Relaxed structures from a DFT study of these cases:
- MoCl5 adsorbed on a full inhibitor layer of benzenethiol (bound by PhSH + OH* → C6H5S* + H2O; 2.7 per nm²) on amorphous Al2O3 with 7.2 OH per nm²
- the reaction [C6H5S]* + MoCl5 → Cl* + [C6H5S]MoCl4 at a full inhibitor layer of benzenethiol (bound by PhSH + OH* → C6H5S* + H2O; 2.7 per nm²) on amorphous Al2O3 with 7.2 OH per nm²
- the reaction O-H* + MoCl5 → O-MoCl4* + HCl at a full inhibitor layer of benzenethiol (bound by PhSH + OH* → C6H5S* + H2O; 2.7 per nm²) on amorphous Al2O3 with 7.2 OH per nm²
- MoCl5 adsorbed on a full inhibitor layer of benzenethiol (bound by PhSH + OH* → C6H5S* + H2O; 2.7 per nm²), less one molecule per cell, on amorphous Al2O3 with 7.2 OH per nm²
- the reaction [C6H5S]* + MoCl5 → Cl* + [C6H5S]MoCl4 at a full inhibitor layer of benzenethiol (bound by PhSH + OH* → C6H5S* + H2O; 2.7 per nm²), less one molecule per cell, on amorphous Al2O3 with 7.2 OH per nm²
- the reaction MoCl5 → MoCl4* + Cl* at a full inhibitor layer of benzenethiol (bound by PhSH + OH* → C6H5S* + H2O; 2.7 per nm²), less one molecule per cell, on amorphous Al2O3 with 7.2 OH per nm²
- the reaction O-H* + MoCl5 → O-MoCl4* + HCl at a full inhibitor layer of benzenethiol (bound by PhSH + OH* → C6H5S* + H2O; 2.7 per nm²), less one molecule per cell, on amorphous Al2O3 with 7.2 OH per nm²

They can include metastable forms and reference structures, such as a clean host or a free molecule. Learned potentials proposed many of the starting structures, and made any amorphous part.

A slab (Al36C12Cl5H22MoO59S2, net moment 1 μB), relaxed in r2SCAN+rVV10 with the first 52 atoms held:
137
Lattice="10.3634 0 0 -0.0736 10.699 0 0 0 30" pbc="T T F"
H 0.559 4.656 6
H 9.607 0.713 6.199
H 5.632 10.403 6.731
O 0.467 5.129 6.829
O 9.748 10.666 6.761
H 9.216 6.821 7.071
O 5.081 10.394 7.52
H 5.85 3.325 7.611
H 1.074 0.032 7.696
O 8.667 6.339 7.703
O 9.895 2.857 7.856
O 7.309 9.059 7.923
O 7.394 1.112 8.008
O 5.21 2.731 8.013
O 2.407 3.369 8.13
Al 9.449 4.684 8.081
Al 1.776 5.05 8.104
O 2.843 6.349 8.106
Al 8.641 10.293 8.097
O 1.708 0.529 8.281
Al 1.059 2.227 8.485
Al 5.694 1.061 8.626
O 7.882 4.029 8.639
O 9.609 8.793 8.656
Al 8.473 2.212 8.85
Al 5.698 9.097 8.78
Al 8.071 7.672 8.858
O 3.776 9.044 9.201
Al 3.864 3.176 9.336
O 0.419 4.942 9.326
O 9.387 0.712 9.424
Al 3.141 7.388 9.432
O 4.031 1.361 9.509
O 6.329 7.542 9.528
Al 2.936 10.63 9.5
O 5.972 10.427 9.972
Al 6.879 4.149 10.114
O 0.801 2.328 10.245
O 5.134 4.168 10.174
Al 10.305 8.272 10.16
O 1.593 7.613 10.329
O 9.011 7.104 10.36
O 7.605 2.534 10.503
O 2.728 4.054 10.619
Al 0.226 0.58 10.739
O 4.096 6.629 10.674
Al 0.954 4.024 10.781
O 1.936 10.629 10.955
O 7.274 5.504 11.122
Al 5.875 6.843 11.183
O 9.971 9.604 11.252
Al 4.009 4.947 11.604
Al 5.908 10.1 11.639
Al 8.891 5.934 11.702
O 10.04 4.523 11.937
Al 8.031 1.823 12.086
Al 1.995 7.265 12.07
O 9.754 1.318 12.22
O 6.4 8.437 12.216
O 4.396 10.524 12.49
O 6.878 0.574 12.569
O 2.492 5.659 12.577
O 5.224 5.994 12.638
O 0.286 7.433 12.641
O 4.546 3.554 12.74
Al 2.56 10.401 12.655
Al 10.104 9.116 12.902
O 2.738 8.552 13.027
O 7.701 3.122 13.217
O 2.322 1.416 13.338
O 8.632 5.969 13.48
O 0.896 10.216 13.539
Al 0.413 1.197 13.714
Al 3.519 2.591 13.809
Al 6.041 3.337 13.777
Al 9.552 4.378 13.799
Al 7.088 8.417 13.915
Al 5.41 0.222 13.995
O 8.844 8.615 14.006
Al 2.264 5.366 14.318
O 0.256 2.903 14.375
Al 5.158 6.136 14.355
Al 9.92 6.989 14.4
O 5.087 1.884 14.46
O 0.537 5.482 14.506
H 1.199 3.263 14.645
O 2.624 3.737 14.759
O 6.662 9.969 14.753
O 9.427 0.872 14.942
O 5.995 4.67 14.921
O 3.485 6.621 14.904
O 6.509 7.109 14.916
Al 2.825 8.354 14.863
O 4.049 9.781 14.918
O 0.998 7.992 15.151
O 8.672 4.13 15.404
Al 8.026 10.655 15.649
Al 7.493 5.53 15.658
Al 9.166 2.489 15.814
H 4.183 9.926 15.868
O 8.925 6.78 15.974
H 0.78 8.481 15.962
H 2.672 0.895 16.107
O 7.592 1.577 16.292
H 0.469 4.685 16.586
H 8.602 8.589 16.556
H 9.406 6.479 16.758
H 3.678 3.015 16.887
O 8.446 9.491 16.905
H 6.991 1.828 17.001
C 3.15 0.946 17.08
S 2.587 8.905 17.367
C 3.719 2.135 17.519
H 1.735 6.596 17.466
C 0.911 4.633 17.571
S 0.007 2.042 17.728
Cl 7.019 5.184 17.766
C 3.129 10.488 17.879
Cl 5.84 8.36 17.95
C 1.624 5.704 18.066
C 0.787 3.463 18.332
C 4.313 2.204 18.774
Mo 7.713 9.071 18.959
H 4.763 3.132 19.105
Cl 9.649 7.909 19.078
C 3.683 10.59 19.171
Cl 7.784 0.584 19.349
C 2.193 5.66 19.34
C 4.307 1.08 19.606
C 1.371 3.41 19.612
H 2.737 6.518 19.714
H 3.707 9.709 19.802
C 2.053 4.509 20.11
H 1.278 2.504 20.198
H 4.757 1.13 20.59
H 2.491 4.462 21.1
Cl 6.994 8.518 21.06

A slab (Al36C12Cl5H22MoO59S2, net moment 1 μB), relaxed in r2SCAN+rVV10 with the first 52 atoms held:
137
Lattice="10.3634 0 0 -0.0736 10.699 0 0 0 30" pbc="T T F"
H 0.559 4.656 6
H 9.607 0.713 6.199
H 5.632 10.403 6.731
O 0.467 5.129 6.829
O 9.748 10.666 6.761
H 9.216 6.821 7.071
O 5.081 10.394 7.52
H 5.85 3.325 7.611
H 1.074 0.032 7.696
O 8.667 6.339 7.703
O 9.895 2.857 7.856
O 7.309 9.059 7.923
O 7.394 1.112 8.008
O 5.21 2.731 8.013
O 2.407 3.369 8.13
Al 9.449 4.684 8.081
Al 1.776 5.05 8.104
O 2.843 6.349 8.106
Al 8.641 10.293 8.097
O 1.708 0.529 8.281
Al 1.059 2.227 8.485
Al 5.694 1.061 8.626
O 7.882 4.029 8.639
O 9.609 8.793 8.656
Al 8.473 2.212 8.85
Al 5.698 9.097 8.78
Al 8.071 7.672 8.858
O 3.776 9.044 9.201
Al 3.864 3.176 9.336
O 0.419 4.942 9.326
O 9.387 0.712 9.424
Al 3.141 7.388 9.432
O 4.031 1.361 9.509
O 6.329 7.542 9.528
Al 2.936 10.63 9.5
O 5.972 10.427 9.972
Al 6.879 4.149 10.114
O 0.801 2.328 10.245
O 5.134 4.168 10.174
Al 10.305 8.272 10.16
O 1.593 7.613 10.329
O 9.011 7.104 10.36
O 7.605 2.534 10.503
O 2.728 4.054 10.619
Al 0.226 0.58 10.739
O 4.096 6.629 10.674
Al 0.954 4.024 10.781
O 1.936 10.629 10.955
O 7.274 5.504 11.122
Al 5.875 6.843 11.183
O 9.971 9.604 11.252
Al 4.009 4.947 11.604
Al 5.909 10.099 11.639
Al 8.892 5.935 11.703
O 10.039 4.523 11.937
Al 8.033 1.822 12.084
Al 1.994 7.264 12.071
O 9.755 1.318 12.221
O 6.4 8.436 12.215
O 4.398 10.524 12.488
O 6.881 0.573 12.568
O 2.491 5.658 12.578
O 5.223 5.993 12.637
O 0.284 7.429 12.64
O 4.544 3.552 12.738
Al 2.562 10.398 12.656
Al 10.105 9.114 12.902
O 2.737 8.55 13.031
O 7.705 3.12 13.219
O 2.323 1.414 13.338
O 8.629 5.968 13.482
O 0.897 10.214 13.539
Al 0.416 1.195 13.713
Al 3.519 2.589 13.809
Al 6.041 3.336 13.772
Al 9.548 4.377 13.797
Al 7.088 8.416 13.914
Al 5.411 0.219 13.995
O 8.844 8.616 14.007
Al 2.261 5.366 14.32
O 0.253 2.902 14.375
Al 5.153 6.134 14.353
Al 9.917 6.988 14.404
O 5.091 1.883 14.457
O 0.533 5.48 14.509
H 1.198 3.264 14.645
O 2.62 3.735 14.758
O 6.667 9.968 14.753
O 9.432 0.87 14.943
O 5.992 4.667 14.916
O 3.482 6.618 14.904
O 6.505 7.107 14.911
Al 2.825 8.356 14.872
O 4.056 9.782 14.912
O 0.993 7.99 15.151
O 8.667 4.13 15.408
Al 8.034 10.647 15.647
Al 7.486 5.532 15.654
Al 9.161 2.487 15.802
H 4.189 9.93 15.863
O 8.917 6.782 15.974
H 0.775 8.495 15.952
H 2.683 0.912 16.098
O 7.598 1.57 16.295
H 0.371 4.714 16.617
H 8.629 8.594 16.573
H 9.384 6.498 16.772
H 3.732 3.016 16.861
O 8.478 9.501 16.912
H 6.956 1.84 16.96
C 3.182 0.953 17.06
S 2.581 8.915 17.348
C 3.777 2.134 17.49
H 1.632 6.636 17.489
C 0.857 4.652 17.581
S 0.05 2.032 17.699
Cl 6.988 5.193 17.758
Cl 5.851 8.425 17.85
C 3.161 10.493 17.854
C 1.57 5.725 18.068
C 0.8 3.459 18.316
C 4.404 2.192 18.728
H 4.877 3.113 19.049
Mo 7.675 9.119 18.952
Cl 9.509 7.808 19.117
C 3.745 10.585 19.132
C 2.205 5.658 19.309
Cl 7.951 0.617 19.354
C 4.399 1.067 19.556
C 1.444 3.387 19.567
H 2.755 6.517 19.675
H 3.777 9.703 19.76
H 1.405 2.462 20.129
C 2.128 4.487 20.057
H 4.877 1.103 20.528
H 2.619 4.424 21.021
Cl 6.845 8.612 21.024

A slab (Al36C12H22O59S2), relaxed in r2SCAN+rVV10 with the first 52 atoms held:
131
Lattice="10.3634 0 0 -0.0736 10.699 0 0 0 27.5" pbc="T T F"
H 0.559 4.656 6
H 9.607 0.713 6.199
H 5.632 10.403 6.731
O 0.467 5.129 6.829
O 9.748 10.666 6.761
H 9.216 6.821 7.071
O 5.081 10.394 7.52
H 5.85 3.325 7.611
H 1.074 0.032 7.696
O 8.667 6.339 7.703
O 9.895 2.857 7.856
O 7.309 9.059 7.923
O 7.394 1.112 8.008
O 5.21 2.731 8.013
O 2.407 3.369 8.13
Al 9.449 4.684 8.081
Al 1.776 5.05 8.104
O 2.843 6.349 8.106
Al 8.641 10.293 8.097
O 1.708 0.529 8.281
Al 1.059 2.227 8.485
Al 5.694 1.061 8.626
O 7.882 4.029 8.639
O 9.609 8.793 8.656
Al 8.473 2.212 8.85
Al 5.698 9.097 8.78
Al 8.071 7.672 8.858
O 3.776 9.044 9.201
Al 3.864 3.176 9.336
O 0.419 4.942 9.326
O 9.387 0.712 9.424
Al 3.141 7.388 9.432
O 4.031 1.361 9.509
O 6.329 7.542 9.528
Al 2.936 10.63 9.5
O 5.972 10.427 9.972
Al 6.879 4.149 10.114
O 0.801 2.328 10.245
O 5.134 4.168 10.174
Al 10.305 8.272 10.16
O 1.593 7.613 10.329
O 9.011 7.104 10.36
O 7.605 2.534 10.503
O 2.728 4.054 10.619
Al 0.226 0.58 10.739
O 4.096 6.629 10.674
Al 0.954 4.024 10.781
O 1.936 10.629 10.955
O 7.274 5.504 11.122
Al 5.875 6.843 11.183
O 9.971 9.604 11.252
Al 4.009 4.947 11.604
Al 5.898 10.108 11.635
Al 8.887 5.932 11.695
O 10.058 4.556 11.953
Al 8.008 1.818 12.089
Al 1.995 7.27 12.081
O 9.735 1.32 12.218
O 6.389 8.442 12.192
O 4.395 10.527 12.473
O 6.887 0.546 12.577
O 2.473 5.649 12.567
O 5.234 5.974 12.623
O 0.282 7.44 12.676
Al 2.562 10.401 12.703
O 4.503 3.571 12.768
Al 10.093 9.137 12.898
O 2.74 8.534 13.06
O 7.608 3.116 13.176
O 2.3 1.435 13.317
O 8.62 5.942 13.502
O 0.877 10.229 13.545
Al 0.393 1.211 13.719
Al 3.479 2.595 13.832
Al 5.995 3.328 13.783
Al 9.701 4.385 13.808
Al 7.073 8.507 13.879
Al 5.355 0.243 14.006
O 8.827 8.611 13.978
O 0.307 2.929 14.317
Al 2.275 5.362 14.315
Al 5.129 6.147 14.329
O 5.051 1.904 14.486
O 0.557 5.535 14.543
Al 9.97 7.066 14.454
H 1.241 3.256 14.665
O 2.626 3.749 14.804
O 6.51 7.133 14.797
O 3.78 10.037 14.846
O 6.592 9.982 14.776
O 6.036 4.711 14.915
O 3.489 6.591 14.86
Al 2.855 8.355 14.923
O 9.409 0.931 14.964
Al 7.63 5.62 15.066
O 1.008 8.055 15.221
O 8.651 4.142 15.316
H 3.694 10.41 15.743
Al 8.011 10.662 15.688
Al 9.095 2.515 15.841
O 8.86 6.721 15.932
H 0.834 8.379 16.118
O 7.517 1.608 16.251
H 9.345 6.295 16.656
H 8.405 8.646 16.84
H 6.812 1.783 16.884
O 8.508 9.598 16.923
H 2.097 0.38 17.33
S 3.155 8.374 17.278
C 3.13 0.429 17.659
S -0.001 2.645 17.681
C 3.812 9.947 17.756
H 3.079 2.55 17.906
H 1.459 5.131 17.897
C 3.685 1.657 18.003
C 9.881 4.268 18.224
C 0.449 5.311 18.25
C 5.125 10.03 18.236
H 5.723 9.129 18.304
C 4.987 1.725 18.49
C 5.735 0.555 18.617
H 7.859 3.711 18.685
C 8.581 4.521 18.677
C 0.09 6.571 18.727
H 0.831 7.362 18.739
H 5.402 2.679 18.794
H 6.75 0.587 19.001
C 8.22 5.784 19.133
C 9.155 6.814 19.165
H 7.207 5.96 19.476
H 8.876 7.8 19.516

A slab (Al36C12Cl5H22MoO59S2, net moment 1 μB), relaxed in r2SCAN+rVV10 with the first 52 atoms held:
137
Lattice="10.3634 0 0 -0.0736 10.699 0 0 0 30" pbc="T T F"
H 0.559 4.656 6
H 9.607 0.713 6.199
H 5.632 10.403 6.731
O 0.467 5.129 6.829
O 9.748 10.666 6.761
H 9.216 6.821 7.071
O 5.081 10.394 7.52
H 5.85 3.325 7.611
H 1.074 0.032 7.696
O 8.667 6.339 7.703
O 9.895 2.857 7.856
O 7.309 9.059 7.923
O 7.394 1.112 8.008
O 5.21 2.731 8.013
O 2.407 3.369 8.13
Al 9.449 4.684 8.081
Al 1.776 5.05 8.104
O 2.843 6.349 8.106
Al 8.641 10.293 8.097
O 1.708 0.529 8.281
Al 1.059 2.227 8.485
Al 5.694 1.061 8.626
O 7.882 4.029 8.639
O 9.609 8.793 8.656
Al 8.473 2.212 8.85
Al 5.698 9.097 8.78
Al 8.071 7.672 8.858
O 3.776 9.044 9.201
Al 3.864 3.176 9.336
O 0.419 4.942 9.326
O 9.387 0.712 9.424
Al 3.141 7.388 9.432
O 4.031 1.361 9.509
O 6.329 7.542 9.528
Al 2.936 10.63 9.5
O 5.972 10.427 9.972
Al 6.879 4.149 10.114
O 0.801 2.328 10.245
O 5.134 4.168 10.174
Al 10.305 8.272 10.16
O 1.593 7.613 10.329
O 9.011 7.104 10.36
O 7.605 2.534 10.503
O 2.728 4.054 10.619
Al 0.226 0.58 10.739
O 4.096 6.629 10.674
Al 0.954 4.024 10.781
O 1.936 10.629 10.955
O 7.274 5.504 11.122
Al 5.875 6.843 11.183
O 9.971 9.604 11.252
Al 4.009 4.947 11.604
Al 5.892 10.105 11.637
Al 8.887 5.937 11.699
O 10.057 4.555 11.951
Al 8.005 1.807 12.086
Al 1.99 7.272 12.09
O 9.741 1.328 12.213
O 6.393 8.443 12.197
O 4.4 10.528 12.495
O 6.904 0.514 12.593
O 2.484 5.656 12.578
O 5.237 5.983 12.624
O 0.273 7.436 12.668
Al 2.564 10.398 12.68
O 4.501 3.577 12.771
Al 10.106 9.134 12.9
O 7.577 3.104 13.149
O 2.735 8.545 13.065
O 2.322 1.423 13.322
O 8.611 5.957 13.5
O 0.89 10.235 13.532
Al 0.419 1.22 13.702
Al 3.496 2.588 13.839
Al 5.991 3.333 13.786
Al 9.721 4.384 13.804
Al 7.094 8.516 13.874
Al 5.39 0.231 14.029
O 8.838 8.644 13.989
O 0.335 2.927 14.325
Al 2.278 5.368 14.332
Al 5.118 6.157 14.327
O 5.066 1.897 14.478
O 0.56 5.529 14.529
Al 9.963 7.056 14.47
H 1.279 3.265 14.661
O 2.635 3.746 14.801
O 6.476 7.172 14.82
O 6.662 9.989 14.823
O 9.441 0.94 14.938
O 6.033 4.729 14.908
O 3.491 6.599 14.881
Al 2.843 8.359 14.939
O 3.962 9.911 14.911
Al 7.638 5.596 15.066
O 0.985 8.048 15.194
O 8.635 4.107 15.253
Al 8.136 0.011 15.666
H 3.963 10.185 15.849
Al 9.137 2.529 15.853
O 8.821 6.708 15.882
H 0.906 8.205 16.157
O 7.572 1.599 16.331
H 2.298 0.46 16.401
H 6.43 7.823 16.605
H 9.133 6.684 16.809
O 8.638 9.711 17.003
C 2.907 0.503 17.301
H 7.258 1.608 17.255
H 2.94 2.645 17.323
S 2.929 8.392 17.296
H 7.521 3.828 17.527
S 0.008 2.786 17.672
C 3.24 1.742 17.842
Cl 6.395 7.903 17.911
C 3.224 10.012 17.937
C 7.98 4.055 18.483
Cl 9.947 7.378 18.572
C 9.299 3.676 18.763
Mo 8.703 9.384 18.774
C 3.9 1.818 19.059
Cl 7.456 0.607 19.213
H 6.191 4.981 19.204
C 3.875 10.107 19.174
C 7.214 4.71 19.44
H 4.147 2.782 19.489
Cl 0.167 10.405 19.542
C 4.222 0.645 19.734
H 4.159 9.199 19.69
C 9.829 3.992 20.019
H 0.486 3.705 20.246
H 4.723 0.691 20.694
C 7.748 5.015 20.684
Cl 7.759 8.51 20.681
C 9.063 4.656 20.963
H 7.148 5.523 21.428
H 9.497 4.893 21.927

A slab (Al36C12Cl4H21MoO59S2, net moment 1 μB), relaxed in r2SCAN+rVV10 with the first 52 atoms held:
135
Lattice="10.3634 0 0 -0.0736 10.699 0 0 0 30" pbc="T T F"
H 0.559 4.656 6
H 9.607 0.713 6.199
H 5.632 10.403 6.731
O 0.467 5.129 6.829
O 9.748 10.666 6.761
H 9.216 6.821 7.071
O 5.081 10.394 7.52
H 5.85 3.325 7.611
H 1.074 0.032 7.696
O 8.667 6.339 7.703
O 9.895 2.857 7.856
O 7.309 9.059 7.923
O 7.394 1.112 8.008
O 5.21 2.731 8.013
O 2.407 3.369 8.13
Al 9.449 4.684 8.081
Al 1.776 5.05 8.104
O 2.843 6.349 8.106
Al 8.641 10.293 8.097
O 1.708 0.529 8.281
Al 1.059 2.227 8.485
Al 5.694 1.061 8.626
O 7.882 4.029 8.639
O 9.609 8.793 8.656
Al 8.473 2.212 8.85
Al 5.698 9.097 8.78
Al 8.071 7.672 8.858
O 3.776 9.044 9.201
Al 3.864 3.176 9.336
O 0.419 4.942 9.326
O 9.387 0.712 9.424
Al 3.141 7.388 9.432
O 4.031 1.361 9.509
O 6.329 7.542 9.528
Al 2.936 10.63 9.5
O 5.972 10.427 9.972
Al 6.879 4.149 10.114
O 0.801 2.328 10.245
O 5.134 4.168 10.174
Al 10.305 8.272 10.16
O 1.593 7.613 10.329
O 9.011 7.104 10.36
O 7.605 2.534 10.503
O 2.728 4.054 10.619
Al 0.226 0.58 10.739
O 4.096 6.629 10.674
Al 0.954 4.024 10.781
O 1.936 10.629 10.955
O 7.274 5.504 11.122
Al 5.875 6.843 11.183
O 9.971 9.604 11.252
Al 4.009 4.947 11.604
Al 5.9 10.102 11.637
Al 8.883 5.935 11.699
O 10.062 4.56 11.956
Al 8.004 1.808 12.085
Al 1.992 7.275 12.092
O 9.741 1.329 12.209
O 6.397 8.441 12.197
O 4.4 10.525 12.485
O 6.908 0.515 12.59
O 2.473 5.652 12.567
O 5.235 5.97 12.616
O 0.285 7.46 12.696
Al 2.563 10.394 12.689
O 4.497 3.576 12.774
Al 10.094 9.15 12.903
O 2.747 8.539 13.07
O 7.578 3.096 13.159
O 2.31 1.432 13.306
O 8.632 5.973 13.501
O 0.888 10.236 13.539
Al 0.42 1.227 13.692
Al 3.488 2.587 13.83
Al 5.989 3.33 13.79
Al 9.73 4.409 13.811
Al 7.088 8.505 13.886
Al 5.36 0.23 14.024
O 8.837 8.674 14.013
O 0.32 2.93 14.339
Al 2.285 5.362 14.319
Al 5.134 6.145 14.323
O 5.053 1.896 14.48
O 0.573 5.544 14.542
Al 9.986 7.079 14.487
H 1.283 3.268 14.669
O 2.611 3.733 14.795
O 6.5 7.14 14.783
O 6.624 9.987 14.813
O 9.427 0.939 14.919
O 6.039 4.715 14.914
O 3.5 6.577 14.857
Al 2.874 8.341 14.939
O 3.877 9.976 14.893
Al 7.634 5.628 15.064
O 1.024 8.06 15.248
O 8.641 4.135 15.257
Al 8.103 0.025 15.615
Al 9.141 2.541 15.811
H 3.847 10.288 15.82
O 8.84 6.726 15.894
H 0.965 8.096 16.223
O 7.557 1.615 16.291
H 2.217 0.247 16.577
H 9.16 6.674 16.811
O 8.573 9.74 16.992
H 7.176 1.688 17.179
S 3.213 8.224 17.264
C 2.895 0.304 17.426
H 2.786 2.442 17.52
H 7.564 3.886 17.479
S -0.01 2.721 17.656
C 3.181 1.547 17.984
C 3.353 9.826 17.983
C 8.006 4.068 18.452
Cl 10.135 7.558 18.523
Mo 8.813 9.525 18.733
C 9.303 3.628 18.751
C 3.923 1.636 19.154
H 6.247 5.066 19.15
C 4.067 9.932 19.184
Cl 7.652 0.708 19.36
C 7.248 4.736 19.405
H 4.135 2.602 19.595
H 4.455 9.032 19.643
C 4.366 0.468 19.769
Cl 7.286 8.267 19.821
Cl 0.222 10.41 19.808
C 9.817 3.889 20.025
H 0.453 3.55 20.269
H 4.923 0.52 20.696
C 7.766 4.985 20.669
C 9.056 4.561 20.969
H 7.175 5.507 21.41
H 9.476 4.751 21.949

A slab (Al36C12H22O59S2), relaxed in r2SCAN+rVV10 with the first 52 atoms held:
131
Lattice="10.3634 0 0 -0.0736 10.699 0 0 0 27.5" pbc="T T F"
H 0.559 4.656 6
H 9.607 0.713 6.199
H 5.632 10.403 6.731
O 0.467 5.129 6.829
O 9.748 10.666 6.761
H 9.216 6.821 7.071
O 5.081 10.394 7.52
H 5.85 3.325 7.611
H 1.074 0.032 7.696
O 8.667 6.339 7.703
O 9.895 2.857 7.856
O 7.309 9.059 7.923
O 7.394 1.112 8.008
O 5.21 2.731 8.013
O 2.407 3.369 8.13
Al 9.449 4.684 8.081
Al 1.776 5.05 8.104
O 2.843 6.349 8.106
Al 8.641 10.293 8.097
O 1.708 0.529 8.281
Al 1.059 2.227 8.485
Al 5.694 1.061 8.626
O 7.882 4.029 8.639
O 9.609 8.793 8.656
Al 8.473 2.212 8.85
Al 5.698 9.097 8.78
Al 8.071 7.672 8.858
O 3.776 9.044 9.201
Al 3.864 3.176 9.336
O 0.419 4.942 9.326
O 9.387 0.712 9.424
Al 3.141 7.388 9.432
O 4.031 1.361 9.509
O 6.329 7.542 9.528
Al 2.936 10.63 9.5
O 5.972 10.427 9.972
Al 6.879 4.149 10.114
O 0.801 2.328 10.245
O 5.134 4.168 10.174
Al 10.305 8.272 10.16
O 1.593 7.613 10.329
O 9.011 7.104 10.36
O 7.605 2.534 10.503
O 2.728 4.054 10.619
Al 0.226 0.58 10.739
O 4.096 6.629 10.674
Al 0.954 4.024 10.781
O 1.936 10.629 10.955
O 7.274 5.504 11.122
Al 5.875 6.843 11.183
O 9.971 9.604 11.252
Al 4.009 4.947 11.604
Al 5.888 10.109 11.634
Al 8.887 5.928 11.705
O 10.07 4.564 11.954
Al 8 1.816 12.092
Al 2 7.281 12.08
O 9.718 1.299 12.208
O 6.378 8.448 12.191
O 4.388 10.55 12.469
O 6.869 0.547 12.588
O 2.474 5.65 12.564
O 5.237 5.975 12.62
O 0.306 7.461 12.699
Al 2.559 10.407 12.7
O 4.478 3.613 12.821
Al 10.1 9.156 12.901
O 2.77 8.533 13.058
O 7.582 3.11 13.173
O 2.287 1.46 13.296
O 8.635 5.95 13.508
O 0.9 10.24 13.533
Al 0.374 1.227 13.721
Al 3.493 2.56 13.807
Al 6.002 3.351 13.818
Al 9.716 4.376 13.83
Al 7.081 8.513 13.873
Al 5.374 0.252 13.998
O 8.829 8.639 13.963
O 0.182 2.89 14.343
Al 2.261 5.41 14.299
Al 5.149 6.157 14.326
O 5.044 1.911 14.493
Al 9.978 7.074 14.47
O 0.565 5.537 14.557
O 2.592 3.732 14.833
O 6.504 7.155 14.799
O 6.588 9.979 14.785
O 3.778 10.061 14.838
H 1.658 3.362 14.942
O 6.038 4.732 14.939
O 3.502 6.57 14.859
Al 2.884 8.366 14.916
O 9.442 0.822 14.98
Al 7.658 5.653 15.109
O 1.053 8.048 15.235
O 8.642 4.176 15.332
Al 9.197 2.524 15.721
H 3.699 10.425 15.741
Al 7.998 10.667 15.684
O 8.871 6.782 15.924
O 7.555 1.639 16.183
H 0.966 8.13 16.198
H 8.581 7.598 16.38
H 6.857 1.887 16.796
O 8.358 9.444 16.861
S 3.273 8.332 17.256
H 2.116 0.307 17.355
S 0.043 2.557 17.626
H 8.984 9.643 17.559
C 3.151 0.382 17.675
C 3.873 9.925 17.745
C 3.666 1.624 18.035
H 3.022 2.493 17.971
H 1.572 4.988 17.972
C 9.96 4.178 18.213
C 5.189 10.047 18.209
C 0.555 5.189 18.293
H 5.819 9.167 18.253
C 4.971 1.731 18.503
C 5.76 0.585 18.6
H 7.911 3.665 18.596
C 8.655 4.454 18.632
H 5.358 2.694 18.818
C 0.218 6.444 18.788
H 0.985 7.209 18.851
H 6.775 0.652 18.978
C 8.316 5.713 19.11
C 9.28 6.713 19.194
H 7.3 5.907 19.435
H 9.017 7.688 19.588
